Relaxed structures: amorphous SiO2/HfO2 with an oxide layer of 50% Ce and 50% Yb

Each slab has the added oxide between SiO2 below and HfO2 above. Learned potentials melted, quenched and relaxed it. DFT then relaxed only its middle, for up to 12 steps.

A slab (Ce4Hf24O110Si24Yb4), relaxed in r2SCAN:
166
Lattice="10.5 0 0 0 10.5 0 0 0 29" pbc="T T F"
O 4.682 3.587 5.144
O 3.889 1.062 5.228
O 5.248 6.187 5.221
O 7.399 4.626 5.256
O 4.439 8.883 5.318
O 2.062 2.992 5.581
Si 5.783 4.693 5.639
O 0.279 1.008 5.66
O 9.86 3.636 5.832
Si 3.622 2.554 5.867
O 8.658 9.953 5.917
O 9.553 6.292 5.99
Si 5.192 7.603 6.016
Si 4.602 10.347 6.025
O 6.201 0.14 6.193
Si 0.587 2.57 6.153
Si 8.778 4.847 6.156
O 6.732 8.081 6.293
O 0.325 8.695 6.428
Si 10.162 10.208 6.458
Si 7.301 9.563 6.696
Si 10.303 7.266 7.081
O 5.727 4.439 7.232
O 4.367 7.405 7.386
O 3.867 2.398 7.487
O 4.069 10.345 7.571
O 8.222 4.952 7.703
O 1.017 6.368 7.697
O 0.714 2.523 7.768
O 10.142 0.188 8.012
O 9.318 7.638 8.326
O 7.586 9.566 8.298
Si 6.739 4.906 8.389
Si 4.22 1.172 8.512
Si 10.347 1.604 8.779
Si 4.479 6.776 8.86
O 8.896 2.277 9
O 3.232 5.72 8.973
O 5.987 6.193 8.976
Si 1.631 5.935 9.113
Si 8.492 8.664 9.285
O 5.602 1.274 9.361
O 3.039 1.292 9.62
O 0.917 4.574 9.64
O 7.087 4.029 9.713
O 0.541 1.34 10.182
O 1.262 7.068 10.235
O 4.354 7.702 10.184
Si 8.231 3.025 10.259
O 9.057 9.767 10.396
O 7.573 7.959 10.466
Si 2.014 1.534 10.823
Si 5.995 1.245 10.98
Si 0.556 4.04 11.126
O 9.482 3.587 11.184
O 7.415 2.078 11.28
Si 7.819 9.302 11.444
O 6.471 10.231 11.359
O 1.758 3.007 11.538
O 4.851 1.935 11.843
Si 1.341 6.797 11.84
Si 4.225 7.485 11.795
O 2.271 0.501 11.999
O 0.632 5.307 12.15
O 2.919 6.567 12.154
O 3.843 8.921 12.382
O 5.535 6.828 12.487
O 0.362 7.674 12.745
O 8.296 9.139 12.947
O 8.092 5.965 13.073
Si 2.989 10.071 13.102
Si 6.545 6.026 13.492
O 6.012 4.481 13.817
Yb 4.581 2.497 13.855
Hf 9.962 6.21 13.965
O 4.047 0.342 14.053
Ce 8.155 3.057 14.075
O 1.807 9.662 14.126
O 9.406 1.279 14.212
Ce 9.799 9.751 14.422
O 6.429 1.764 14.457
O 9.709 4.283 14.473
O 1.286 6.09 14.852
O 6.435 6.607 15.05
O 3.946 4.03 15.331
O 9.456 7.593 15.351
Yb 5.769 0.131 15.625
O 7.66 9.656 15.736
Hf 2.302 5.03 16.042
Hf 5.611 4.975 16.039
Yb 2.623 10.225 16.04
O 4.036 1.524 16.144
O 7.278 3.742 16.183
O 4.468 9.047 16.261
O 0.478 9.705 16.359
O 1.265 3.379 16.479
O 3.967 6.192 16.625
Ce 7.662 7.858 16.805
Ce 0.387 7.945 17.64
O 1.718 6.046 17.725
O 6.162 6.267 17.69
O 5.924 1.011 17.789
O 9.238 6.399 17.78
Hf 4.352 7.824 17.839
O 2.493 8.754 17.819
O 2.299 0.96 17.925
Yb 7.511 2.518 17.907
O 9.496 1.618 17.999
Hf 4.114 2.186 17.979
Hf 0.839 2.491 18.141
O 5.408 3.759 18.086
O 8.916 9.116 18.247
O 6.169 8.754 18.305
O 2.75 3.487 18.739
O 7.755 4.048 19.301
O 0.304 4.056 19.258
Hf 9.493 0.095 19.405
Hf 6.054 5.26 19.409
Hf 2.134 5.235 19.462
Hf 9.289 5.403 19.474
O 0.6 9.257 19.519
Hf 2.361 10.142 19.486
Hf 5.81 10.318 19.462
O 4.119 9.117 19.626
O 4.091 6.167 19.706
O 4.199 1.183 19.828
O 7.601 0.886 19.89
O 0.717 1.236 19.956
O 0.551 6.499 19.988
O 7.57 6.486 20.015
O 2.37 0.001 21.568
O 5.871 0 21.572
O 9.365 0.003 21.568
O 2.36 5.251 21.571
O 5.859 5.25 21.571
O 9.354 5.252 21.574
O 2.362 2.53 21.761
O 5.864 2.529 21.768
O 9.363 2.533 21.765
O 2.364 7.779 21.765
O 5.866 7.78 21.767
O 9.365 7.78 21.766
Hf 0.612 1.417 22.047
Hf 4.113 1.416 22.051
Hf 7.614 1.416 22.054
Hf 0.613 6.666 22.054
Hf 4.114 6.666 22.052
Hf 7.613 6.665 22.055
Hf 2.36 4.002 23.154
Hf 5.86 4.004 23.157
Hf 9.36 4.002 23.158
Hf 2.366 9.254 23.153
Hf 5.868 9.253 23.158
Hf 9.367 9.253 23.155
O 0.616 0.049 23.52
O 7.619 0.049 23.53
O 4.118 0.052 23.529
O 0.605 5.298 23.528
O 4.109 5.301 23.529
O 7.603 5.298 23.532
O 0.612 2.855 23.578
O 4.108 2.858 23.577
O 7.612 2.856 23.582
O 0.617 8.107 23.581
O 4.115 8.11 23.577
O 7.617 8.106 23.583

A slab (Ce4Hf24O110Si24Yb4), relaxed in r2SCAN:
166
Lattice="10.5 0 0 0 10.5 0 0 0 29" pbc="T T F"
O 6.337 0.711 5.133
O 6.951 3.549 5.064
O 4.456 2.57 5.434
O 8.089 6.135 5.389
O 9.718 8.455 5.446
Si 6.037 2.273 5.575
O 7.079 8.586 5.616
O 1.895 8.942 5.598
O 0.237 0.528 5.74
Si 7.242 4.876 6.036
Si 8.378 7.651 5.981
Si 0.393 9.435 6.04
O 2.039 2.406 6.071
O 3.613 6.975 6.125
O 4.548 9.423 6.105
Si 6.135 9.835 6.055
O 5.799 5.492 6.429
Si 3.227 8.515 6.453
Si 0.662 1.818 6.647
O 9.952 2.892 6.562
Si 3.451 2.865 6.69
O 3.433 4.455 6.972
Si 4.321 5.8 6.996
O 6.229 2.314 7.173
O 8.01 4.345 7.381
O 8.595 7.397 7.569
O 6.647 10.227 7.552
O 0.296 9.447 7.653
Si 8.977 3.139 7.844
O 2.76 8.645 8.027
O 3.767 2.085 8.107
Si 6.831 1.205 8.173
O 0.946 1.65 8.257
O 8.358 1.677 8.275
O 4.397 6.359 8.492
Si 1.286 8.733 8.714
O 0.512 7.299 8.891
Si 9.376 7.278 8.974
O 9.815 3.476 9.178
O 5.321 4.043 9.261
Si 4.758 2.51 9.356
O 5.969 1.434 9.515
Si 0.416 2.364 9.618
Si 4.718 5.471 9.838
O 8.863 8.613 9.783
O 9.018 5.996 9.908
O 1.267 9.436 10.198
O 1.478 3.237 10.42
O 10.38 1.139 10.499
O 3.931 2.439 10.734
O 3.359 5.034 10.656
O 5.655 6.314 10.837
Si 2.844 3.578 11.171
Si 8.461 8.779 11.327
Si 0.501 10.397 11.308
Si 9.289 5.945 11.52
O 7.037 9.48 11.53
O 0.283 6 12.023
O 8.422 7.298 12.02
O 9.618 9.724 12.014
O 4.622 0.206 12.175
O 8.429 4.766 12.319
O 1.439 0.275 12.545
Si 5.926 9.906 12.647
O 5.631 4.165 12.655
O 9.627 2.287 12.786
O 2.75 3.361 12.751
Ce 6.169 6.189 12.93
Si 8.989 3.629 13.411
O 5.352 8.578 13.404
Yb 3.108 9.738 13.44
Ce 5.07 2.396 13.553
O 6.65 0.478 13.651
Yb 8.721 0.708 13.969
Yb 0.99 6.094 14.005
O 1.915 8.045 14.12
Ce 1.34 2.571 14.344
O 10.195 4.291 14.276
O 7.775 3.114 14.4
O 3.414 1.179 14.472
O 4.716 6.24 14.531
O 7.488 7.345 14.641
O 2.301 4.684 14.959
O 9.255 9.425 15.141
O 10.006 1.667 15.371
O 4.982 3.379 15.45
O 10.227 7.071 15.38
Si 8.808 7.856 15.492
O 3.693 9.3 15.541
Yb 5.444 7.962 15.671
O 1.312 10.446 15.911
Hf 3.984 4.979 16.014
Hf 1.746 8.464 16.08
O 2.163 2.429 16.31
O 7.962 0.711 16.401
Hf 3.331 0.654 16.532
O 2.673 6.794 16.727
Hf 9.952 0.099 16.81
Ce 8.097 2.971 16.753
O 5.552 6.092 16.952
O 8.175 7.893 16.991
O 5.168 0.822 17.184
O 0.257 8.721 17.576
O 5.872 8.67 17.755
O 2.807 9.457 17.846
O 10.183 1.972 17.881
O 8.148 4.885 17.854
O 3.143 4.413 17.969
Hf 6.766 0.1 18.09
Hf 1.572 3.09 18.13
O 0.539 4.876 18.065
Hf 7.079 6.643 18.155
O 2.538 1.326 18.494
O 7.517 1.983 18.544
Hf 2.271 6.144 18.542
O 8.986 10.244 18.824
Si 2.466 10.352 19.185
O 8.818 6.931 19.42
Hf 10.043 8.52 19.45
O 3.547 7.105 19.521
Hf 9.713 5.119 19.559
Hf 4.855 8.554 19.598
Hf 9.372 1.81 19.756
O 0.809 6.801 19.872
O 6.238 6.994 19.904
O 0.998 10.119 19.887
O 6.349 10.125 19.943
O 0.748 3.119 19.98
O 8.664 3.534 20.101
O 3.634 10.068 20.185
O 5.001 1.527 21.615
O 10.252 1.526 21.608
O 5.002 5.026 21.615
O 10.252 5.027 21.609
O 5.002 8.526 21.614
O 10.253 8.526 21.61
O 2.28 1.521 21.81
O 7.527 1.522 21.81
O 2.28 5.022 21.808
O 7.528 5.022 21.809
O 2.281 8.522 21.806
O 7.53 8.521 21.81
Hf 1.167 3.272 22.093
Hf 6.416 3.272 22.099
Hf 1.167 6.771 22.092
Hf 6.416 6.772 22.099
Hf 1.168 10.271 22.093
Hf 6.417 10.271 22.099
Hf 3.752 1.52 23.199
Hf 9.005 1.521 23.194
Hf 3.751 5.021 23.199
Hf 9.004 5.021 23.195
Hf 3.752 8.52 23.197
Hf 9.005 8.52 23.196
O 2.607 3.272 23.621
O 5.048 3.273 23.573
O 7.859 3.272 23.621
O 10.299 3.273 23.565
O 2.606 6.771 23.62
O 5.048 6.774 23.572
O 7.859 6.771 23.623
O 10.3 6.774 23.567
O 2.607 10.271 23.621
O 5.048 10.273 23.571
O 7.859 10.271 23.622
O 10.299 10.275 23.566

A slab (Ce4Hf24O110Si24Yb4), relaxed in r2SCAN:
166
Lattice="10.5 0 0 0 10.5 0 0 0 29" pbc="T T F"
O 7.549 8.555 5.031
O 9.002 6.321 5.212
O 10.416 8.448 5.168
O 5.518 10.246 5.375
O 6.22 2.295 5.562
Si 8.935 7.883 5.572
O 3.552 1.296 5.672
O 8.865 1.651 5.755
O 2.024 6.709 5.824
O 2.268 9.375 5.784
O 0.997 1.225 5.901
O 8.237 4.099 6.022
O 0.493 4.634 5.971
Si 5.123 1.172 6.053
Si 1.264 8.144 6.071
Si 6.49 9.203 6.11
Si 9.44 5.14 6.24
Si 2.34 0.419 6.306
Si 7.66 2.62 6.274
Si 10.136 1.412 6.726
Si 1.809 5.321 6.691
O 3.163 4.462 6.993
O 5.609 8.139 6.965
O 8.773 8.165 7.18
O 7.305 10.165 7.158
O 9.89 0.076 7.604
O 0.75 8.021 7.62
O 5.156 1.197 7.69
O 9.471 5.821 7.718
O 10.246 2.674 7.754
O 2.434 0.303 7.916
O 7.465 2.416 7.878
Si 8.641 9.618 7.882
O 1.423 5.681 8.244
O 5.323 3.706 8.39
Si 4.047 4.688 8.385
O 4.529 6.225 8.396
Si 0.167 6.698 8.416
Si 5.025 7.752 8.441
Si 6.013 2.256 8.587
O 3.753 8.69 8.857
Si 2.904 10.072 9.273
Si 10.37 2.579 9.418
O 8.417 9.321 9.42
O 6.166 7.954 9.574
O 3.434 4.407 9.828
O 10.414 1.039 9.88
O 9.072 3.309 10.043
O 10.355 6.983 9.955
O 3.72 0.591 10.137
O 1.219 3.209 10.087
O 5.998 2.014 10.172
O 1.61 9.543 10.18
Si 7.392 8.607 10.445
Si 2.381 3.881 10.99
Si 0.493 10.476 10.954
Yb 5.371 3.917 11.291
O 8.162 7.455 11.308
Si 9.655 6.767 11.427
Ce 3.451 7.264 11.435
O 6.935 9.707 11.513
Yb 5.14 0.4 11.581
Si 8.804 3.72 11.607
O 4.933 5.921 11.575
O 1.876 5.212 11.748
O 9.793 9.709 11.684
O 9.453 5.2 11.774
O 4.25 8.986 11.841
O 3.432 3.117 11.979
O 7.279 3.697 12.042
O 1.168 0.854 12.177
O 9.738 2.734 12.517
O 0.005 7.315 12.663
Si 0.204 1.623 13.229
Ce 8.517 9.37 13.426
O 4.62 1.125 13.553
O 2.713 7.326 13.573
Yb 1.163 5.737 13.656
O 9.669 0.75 14.152
O 6.547 9.89 14.246
O 1.088 2.467 14.291
Si 5.141 0.032 14.695
O 8.531 7.682 14.698
O 3.887 9.49 14.804
O 10.175 4.922 14.947
Ce 3.307 2.532 14.955
Si 3.186 8.051 14.962
O 2.489 4.665 15.13
Yb 9.543 2.777 15.618
O 4.222 7.05 15.694
O 7.878 4.357 15.844
Hf 8.915 6.14 15.808
O 1.809 8.087 15.857
O 5.233 0.956 16.014
O 4.909 4.06 16.065
O 7.975 1.673 16.411
O 2.413 1.529 16.481
Hf 3.57 5.425 16.586
Hf 6.567 4.378 17.302
O 10.245 6.599 17.287
O 7.641 6.376 17.429
Hf 6.724 0.78 17.499
O 10.458 2.349 17.603
Hf 1.179 8.011 17.743
O 7.787 9.433 17.663
O -0.001 9.762 17.723
O 5.308 6.044 17.885
O 5.3 9.549 17.884
Hf 1.349 0.818 18.057
O 5.887 2.602 18.073
O 2.632 6.663 18.218
Hf 6.513 7.931 18.216
O 3.362 4.223 18.441
O 2.411 9.477 18.419
O 8.126 4.056 18.707
O 8.137 0.977 19.183
O 2.959 1.252 19.213
Ce 9.242 6.045 19.242
Hf 9.132 9.674 19.24
Hf 9.392 2.599 19.311
Hf 4.374 2.692 19.367
Hf 4.088 9.874 19.391
Hf 4.058 5.952 19.451
O 7.902 7.927 19.643
O 0.105 7.91 19.702
O 0.157 0.876 19.828
O 5.05 7.858 19.805
O 5.366 0.864 19.898
O 10.482 4.329 19.882
O 5.34 4.43 19.978
O 4.143 2.637 21.501
O 9.395 2.641 21.491
O 4.144 6.134 21.501
O 9.395 6.133 21.491
O 4.148 9.634 21.499
O 9.398 9.633 21.491
O 1.422 2.629 21.693
O 6.67 2.633 21.696
O 1.423 6.129 21.695
O 6.671 6.132 21.697
O 1.425 9.63 21.69
O 6.672 9.632 21.692
Hf 0.313 0.878 21.975
Hf 5.56 0.881 21.985
Hf 0.309 4.379 21.978
Hf 5.557 4.383 21.986
Hf 0.312 7.878 21.976
Hf 5.561 7.882 21.984
Hf 2.893 2.628 23.085
Hf 8.147 2.632 23.079
Hf 2.894 6.128 23.085
Hf 8.148 6.13 23.08
Hf 2.895 9.628 23.082
Hf 8.149 9.63 23.077
O 9.442 0.884 23.445
O 9.443 7.881 23.447
O 1.748 0.877 23.506
O 4.19 0.882 23.456
O 7.003 0.881 23.506
O 1.747 4.377 23.508
O 4.188 4.383 23.459
O 7.001 4.382 23.509
O 9.441 4.384 23.452
O 1.748 7.88 23.507
O 4.19 7.881 23.456
O 7.002 7.883 23.507

A slab (Ce4Hf24O110Si24Yb4), relaxed in r2SCAN:
166
Lattice="10.5 0 0 0 10.5 0 0 0 29" pbc="T T F"
O 5.884 4.93 5.138
O 6.747 2.186 5.224
O 7.482 9.965 5.29
O 4.007 6.961 5.423
O 6.456 7.503 5.436
O 4.28 2.982 5.587
O 2.08 8.963 5.63
O 2.395 1.121 5.706
Si 5.82 3.424 5.794
O 1.711 3.65 5.79
O 1.597 6.34 5.76
Si 5.43 6.338 5.866
Si 7.099 0.85 6.091
Si 2.645 7.499 6.112
O 8.898 7.745 6.149
Si 7.484 8.54 6.102
Si 2.865 2.581 6.227
O 9.919 5.189 6.21
Si 1.023 4.974 6.401
Si 1.762 10.338 6.461
O 0.201 0.15 6.79
O 5.765 0.5 6.99
Si 9.241 6.435 7.039
O 8.332 1.097 7.111
O 6.34 3.605 7.335
O 5.428 6.012 7.481
O 7.943 5.783 7.73
O 2.886 7.628 7.717
O 7.07 8.876 7.65
O 3.097 2.569 7.826
Si 9.657 0.679 7.921
O 2.472 10.2 7.905
O 1.308 4.886 8.003
Si 6.574 5.019 8.118
O 10.321 6.966 8.16
Si 6.027 9.979 8.241
Si 3.154 8.936 8.639
O 10.076 2.051 8.715
O 4.735 9.194 8.769
Si 0.359 5.659 9.035
O 9.498 10.086 9.138
O 7.761 2.74 9.231
O 4.979 2.213 9.421
Si 3.386 2.488 9.39
O 9.676 4.618 9.418
O 6.639 0.367 9.493
Si 9.3 3.065 9.697
O 6.279 4.864 9.691
Si 6.486 1.958 9.845
O 2.507 1.421 10.234
O 3.21 3.902 10.195
O 2.645 8.775 10.164
O 1.1 6.146 10.356
Si 9.522 9.715 10.729
O 10.125 8.231 10.917
O 9.504 2.77 11.249
Si 6.37 4.4 11.24
O 6.586 2.714 11.367
Si 0.601 7.114 11.539
O 8.112 9.939 11.511
O 10.454 0.203 11.667
Si 3.185 8.567 11.705
Si 3.533 3.984 11.785
O 7.603 5.218 11.85
O 4.747 8.268 11.832
O 4.963 4.764 11.985
Ce 1.83 1.247 12.272
O 1.957 7.582 12.292
O 3.795 2.506 12.458
O 10.072 6.238 12.512
Yb 8.769 1.351 12.623
O 2.188 4.434 12.564
O 2.939 9.882 12.675
Yb 6.516 9.011 12.853
Si 8.451 6.038 12.97
O 7.728 7.4 13.349
O 10.458 2.157 13.792
O 7.287 0.406 13.91
Ce 0.554 4.483 13.989
O 8.695 4.97 14.165
O 2.393 1.165 14.473
Yb 4.235 2.467 14.598
O 5.273 8.569 14.669
O 6.274 2.891 15.119
O 1.517 6.045 15.086
Ce 3.368 9.619 15.142
O 4.835 0.667 15.648
O 3.242 3.84 15.661
Hf 6.847 1.023 15.782
Yb 7.426 4.551 15.893
Ce 0.467 1.328 15.963
O 1.52 9.574 15.952
O 0.045 4.319 16.135
O 5.536 5.73 16.082
Hf 6.305 7.732 16.237
O 8.552 2.206 16.431
O 7.345 9.543 16.428
Si 0.954 5.64 16.566
O 7.945 6.655 16.595
O 9.942 10.177 16.994
Hf 4.089 4.814 17.149
O 0.141 6.881 17.19
O 1.59 1.521 17.567
O 2.053 5.12 17.667
O 2.707 8.083 17.754
Hf 0.797 8.79 17.801
O 5.415 8.132 17.856
O 6.811 1.078 17.959
O 7.715 4.5 18.055
O 5.076 3.494 18.166
Hf 8.282 9.932 18.223
Hf 8.475 2.622 18.457
Hf 8.729 6.489 18.501
O 9.332 8.373 18.773
O 10.325 3.162 18.895
O 4.665 5.908 18.932
O 9.323 0.906 19.15
Hf 3.924 7.857 19.233
O 1.312 9.922 19.377
Hf 0.815 1.367 19.471
Hf 6.137 4.669 19.526
O 10.083 5.63 19.478
Hf 1.258 4.724 19.594
Hf 5.707 0.707 19.654
O 4.326 9.871 19.652
O 7.322 6.262 19.93
O 7.101 2.806 19.998
O 2.107 2.864 20.048
O 2.348 6.384 20.046
O 7.156 9.951 19.957
O 0.802 1.117 21.633
O 6.053 1.114 21.635
O 0.798 4.604 21.643
O 6.049 4.604 21.637
O 0.8 8.103 21.633
O 6.051 8.104 21.63
O 3.326 1.107 21.824
O 8.576 1.111 21.831
O 3.323 4.603 21.837
O 8.574 4.607 21.84
O 3.322 8.101 21.821
O 8.573 8.109 21.828
Hf 2.206 2.854 22.123
Hf 7.458 2.858 22.125
Hf 2.206 6.351 22.122
Hf 7.458 6.357 22.12
Hf 2.211 9.855 22.11
Hf 7.461 9.859 22.118
Hf 4.792 1.104 23.214
Hf 10.046 1.108 23.218
Hf 4.794 4.602 23.22
Hf 10.042 4.606 23.226
Hf 4.791 8.102 23.21
Hf 10.042 8.107 23.215
O 3.643 2.85 23.649
O 0.834 2.854 23.597
O 6.082 2.856 23.594
O 0.833 6.359 23.594
O 3.644 6.357 23.646
O 6.082 6.356 23.586
O 8.892 6.362 23.648
O 0.834 9.859 23.577
O 3.643 9.852 23.635
O 6.082 9.855 23.582
O 8.895 9.858 23.646
O 8.894 2.857 23.654

A slab (Ce4Hf24O110Si24Yb4), relaxed in r2SCAN:
166
Lattice="10.5 0 0 0 10.5 0 0 0 29" pbc="T T F"
O 0.84 8.941 5.176
O 9.098 7.178 5.418
O 3.725 9.862 5.439
O 5.346 7.885 5.495
O 6.382 10.398 5.63
O 1.665 0.791 5.743
O 8.989 4.465 5.681
O 8.192 1.866 5.836
O 2.261 3.598 5.907
O 4.191 5.452 5.871
O 6.791 5.821 5.896
Si 2.143 9.735 5.88
Si 9.937 8.491 5.955
O 8.937 9.77 6.045
Si 5.168 9.394 6.063
Si 8.383 5.905 6.165
Si 7.77 0.373 6.344
Si 5.375 6.476 6.294
Si 1.586 2.216 6.505
Si 9.028 3.075 6.532
O 0.037 2.566 6.711
Si 2.922 4.879 6.699
O 1.899 6.135 6.938
O 2.336 8.826 7.241
O 10.449 7.977 7.41
Si 1.474 7.513 7.718
O 5.347 9.317 7.691
O 8.534 5.994 7.79
O 7.542 0.557 7.939
O 2.355 1.893 7.891
O 5.153 6.781 7.891
O 8.458 3.424 8.03
O 3.437 4.273 8.13
Si 5.214 8.133 8.806
Si 2.932 2.97 8.945
Si 8.52 4.809 8.901
O 9.85 0.804 9.257
O 1.318 7.229 9.291
Si 8.208 0.873 9.392
O 3.816 8.083 9.633
O 1.793 3.64 9.849
O 9.939 4.676 9.795
O 3.986 2.195 9.908
O 6.381 8.27 9.888
O 7.398 5.109 10.016
O 2.03 0.57 10.286
O 7.833 2.246 10.252
Si 0.407 0.681 10.531
O 7.584 10.349 10.473
Si 0.479 3.755 10.723
Si 3.58 0.899 10.832
O 4.892 10.402 10.753
Yb 0.36 6.748 11.034
Si 6.265 9.495 10.971
O 0.227 2.218 11.227
Si 3.459 7.807 11.188
O 10.269 9.968 11.38
Si 7.719 5.399 11.616
O 2.607 6.493 11.577
O 8.795 6.58 11.777
O 2.478 9.012 11.755
Si 7.814 2.475 11.855
O 0.706 4.698 12.017
O 4.829 7.987 12.008
O 8.382 3.967 12.153
O 3.408 1.249 12.404
O 6.9 9.181 12.445
O 6.36 5.538 12.489
O 6.431 2.158 12.649
O 8.862 1.567 12.729
O 0.568 7.762 13.082
Si 1.694 9.006 13.148
Ce 8.874 9.934 13.199
Yb 2.402 5.366 13.388
O 3.592 3.617 13.534
O 0.817 10.277 13.614
Ce 6.105 7.398 13.691
Si 3.515 2.018 13.817
Ce 10.445 2.559 14.151
O 4.218 6.292 14.201
Si 6.523 1.722 14.281
O 7.251 0.326 14.525
O 2.629 8.853 14.496
O 4.909 1.746 14.643
Yb 5.355 4.417 14.643
O 8.4 8.155 14.63
O 1.181 4.051 14.725
O 2.277 1.566 14.759
O 7.106 3.044 15.043
Hf 10.297 7.391 15.007
O 9.919 0.858 15.239
O 7 5.712 15.155
O 1.577 6.365 15.189
Hf 1.563 10.315 15.668
O 5.482 8.166 15.768
O 0.103 8.938 16.037
O 9.642 3.373 16.13
O 9.559 6.001 16.18
Ce 3.513 7.313 16.26
Hf 8.018 4.627 16.522
O 4.444 5.071 16.466
Hf 0.785 4.818 16.593
Yb 7.481 8.277 16.667
O 0.988 0.826 17.298
Hf 9.477 1.016 17.269
O 2.553 9.334 17.265
O 7.789 10.352 17.457
O 1.687 3.462 17.614
O 6.71 3.594 17.715
O 1.657 6.337 17.659
O 6.879 6.362 17.698
Hf 5.267 5.049 18.273
O 8.759 8.08 18.431
O 9.261 2.343 18.628
O 8.895 4.917 18.584
O 4.146 6.75 18.607
Hf 1.409 10.108 18.906
O 9.936 10.315 18.982
O 4.176 3.688 19.138
Hf 7.726 3.135 19.438
Hf 2.367 3.151 19.406
Hf 8.024 6.539 19.383
Hf 2.381 6.627 19.458
Hf 7.992 9.905 19.466
O 1.76 1.287 19.897
O 7.021 1.267 19.907
O 1.49 8.333 19.902
O 1.55 4.875 20.004
O 6.652 4.931 19.979
O 6.842 8.342 19.982
O 2.787 3.086 21.595
O 8.036 3.097 21.587
O 2.789 6.591 21.594
O 8.039 6.583 21.587
O 2.785 10.088 21.595
O 8.033 10.085 21.586
O 0.262 3.09 21.781
O 5.509 3.09 21.781
O 0.264 6.591 21.786
O 5.512 6.588 21.779
O 0.259 10.09 21.781
O 5.508 10.09 21.782
Hf 1.379 1.339 22.077
Hf 6.625 1.34 22.07
Hf 1.381 4.839 22.077
Hf 6.632 4.839 22.072
Hf 1.38 8.341 22.079
Hf 6.628 8.339 22.069
Hf 4.047 3.087 23.177
Hf 9.294 3.089 23.171
Hf 4.049 6.588 23.175
Hf 9.293 6.587 23.173
Hf 4.043 10.088 23.178
Hf 9.292 10.088 23.17
O 2.752 1.338 23.549
O 8.002 1.34 23.535
O 2.758 4.841 23.547
O 8.005 4.841 23.548
O 8.003 8.336 23.539
O 5.195 1.339 23.602
O 10.442 1.339 23.599
O 5.199 4.838 23.6
O 10.446 4.837 23.601
O 2.755 8.341 23.55
O 5.198 8.338 23.598
O 10.444 8.34 23.602
